Relaxed crystal structures

CdIn26P26Se (F-43m), no spin, relaxed in r2SCAN:
{"group": "F-43m", "cell": {"a": 17.748}, "sites": [["Cd", "4a", 0, 0, 0], ["In", "48h", 0.1661, 0.1661, 0.0025], ["In", "24f", 0.3332, 0, 0], ["In", "16e", 0.333, 0.333, 0.333], ["In", "16e", 0.661, 0.661, 0.661], ["Se", "4d", 0.75, 0.75, 0.75], ["P", "48h", 0.9171, 0.9171, 0.7515], ["P", "24g", 0.0834, 0.25, 0.25], ["P", "16e", 0.083, 0.083, 0.083], ["P", "16e", 0.4166, 0.4166, 0.4166]]}
